Relaxed surfaces of DyNi3Al9 (R32)

Miller indices refer to the conventional cell with roughly a = 7.3 Å, c = 27.4 Å. A slab's termination, or an adsorbate's site, needn't be the most stable one. Unless it was free, the lattice is the bulk crystal's, which may come from another functional.

A (11-29) slab (90 Al, 10 Dy and 30 Ni atoms), relaxed in r2SCAN with the first 46 atoms held:
130
Lattice="12.5369 0 0 -2.0895 14.1575 0 0 0 26.248" pbc="T T F"
Al 4.179 10.76 11.044
Al 8.358 10.752 11.035
Al 2.065 2.927 11.105
Al 10.472 2.927 11.104
Al 6.268 2.959 11.077
Ni 2.13 9.236 11.14
Ni 10.407 9.237 11.14
Ni 6.269 9.29 11.095
Al 4.962 5.393 11.445
Al 7.575 5.393 11.445
Al 0 8.101 11.583
Al 4.203 8.069 11.61
Al 8.333 8.069 11.61
Ni 6.268 0.874 12.316
Al 0 4.353 12.315
Ni 2.13 0.82 12.361
Ni 10.407 0.82 12.361
Al 2.089 10.741 12.894
Al 6.264 10.735 12.898
Al 10.451 10.735 12.898
Al 0 12.565 13.201
Al 4.179 12.602 13.245
Al 8.358 12.573 13.21
Dy 4.179 3.199 13.288
Dy 8.358 3.192 13.279
Al 6.268 7.948 13.323
Al 0 0.184 13.4
Al 4.204 0.152 13.427
Al 8.334 0.151 13.427
Ni 0 6.515 13.417
Al 2.089 7.977 13.357
Al 10.447 7.984 13.366
Ni 4.138 6.461 13.462
Ni 8.398 6.461 13.462
Al 1.307 2.617 13.768
Al 11.23 2.617 13.768
Al 2.065 5.294 13.932
Al 6.269 5.326 13.905
Al 10.472 5.293 13.933
Al 6.268 1.578 14.638
Ni 10.447 12.256 14.638
Ni 2.049 12.202 14.683
Ni 6.309 12.202 14.683
Al -0.004 7.96 15.221
Al 4.183 7.96 15.221
Al 8.358 7.965 15.216
Al 0.002 10.083 7.774
Ni 6.272 6.322 7.856
Ni 2.214 6.25 8.133
Ni 10.32 6.256 8.126
Al -0.023 1.942 8.318
Al 4.13 1.958 8.276
Al 8.418 1.956 8.275
Al 2.088 3.804 8.533
Al 6.273 3.751 8.51
Al 10.443 3.816 8.531
Al -0.003 5.615 8.56
Dy 4.206 8.67 8.573
Dy 8.331 8.661 8.571
Al 4.302 5.499 8.709
Al 8.238 5.497 8.714
Al 2.105 13.5 8.724
Al 6.262 13.498 8.739
Al 10.441 13.5 8.738
Ni 4.188 11.977 8.943
Ni 8.352 11.978 8.943
Ni -0.002 12.089 8.901
Al 1.312 8.226 9.045
Al 11.225 8.228 9.043
Al 2.105 10.875 9.175
Al 6.271 10.902 9.249
Al 10.43 10.873 9.176
Ni 0 3.604 10.015
Al 6.267 7.132 10.018
Ni 4.154 3.525 10.097
Ni 8.382 3.523 10.098
Al 4.184 13.564 10.548
Al 8.356 13.574 10.543
Al -0.002 13.599 10.554
Dy 2.096 5.975 10.84
Dy 10.442 5.982 10.847
Al 4.189 1.18 10.924
Al 8.357 1.177 10.923
Al 0.004 10.729 10.946
Al -0.007 1.236 10.986
Al 2.087 9.835 15.48
Al 6.269 9.835 15.467
Al 10.446 9.823 15.55
Dy 2.057 0.39 15.576
Dy 10.476 0.397 15.582
Al -0.027 5.2 15.614
Al 4.162 5.202 15.657
Al 8.404 5.214 15.654
Ni 10.415 3.711 15.776
Ni 2.104 3.751 15.83
Ni 6.274 3.766 15.815
Al -0.04 11.54 15.822
Al 8.397 11.542 15.821
Al 4.177 11.565 15.784
Al 2.852 13.98 16.097
Al 5.502 13.973 16.098
Al -0.009 2.606 16.244
Al 8.39 2.546 16.302
Al 4.142 2.553 16.302
Ni 4.171 9.417 17.025
Al 10.448 12.922 17.018
Ni 0.026 9.398 17.059
Ni 8.329 9.406 17.053
Al 6.315 5.543 17.368
Al 2.029 5.409 17.509
Al 10.446 5.166 17.624
Al 6.265 2.114 17.705
Al -0.15 6.996 17.74
Al 6.273 8.446 17.734
Al 4.159 6.97 17.77
Al 8.518 7.017 17.753
Al 2.074 8.469 17.763
Ni -0.002 0.963 17.908
Ni 8.43 0.842 18.016
Ni 4.1 0.851 18.015
Al 2.039 2.337 17.979
Al 10.492 2.341 18.01
Dy 2.128 11.709 17.988
Dy 6.221 11.691 17.987
Al 10.448 8.918 18.091
Al -0.755 11.211 18.582
Al 9.112 11.207 18.581
Al -0.041 13.832 18.56
Al 8.391 13.822 18.558
Al 4.177 13.866 18.57
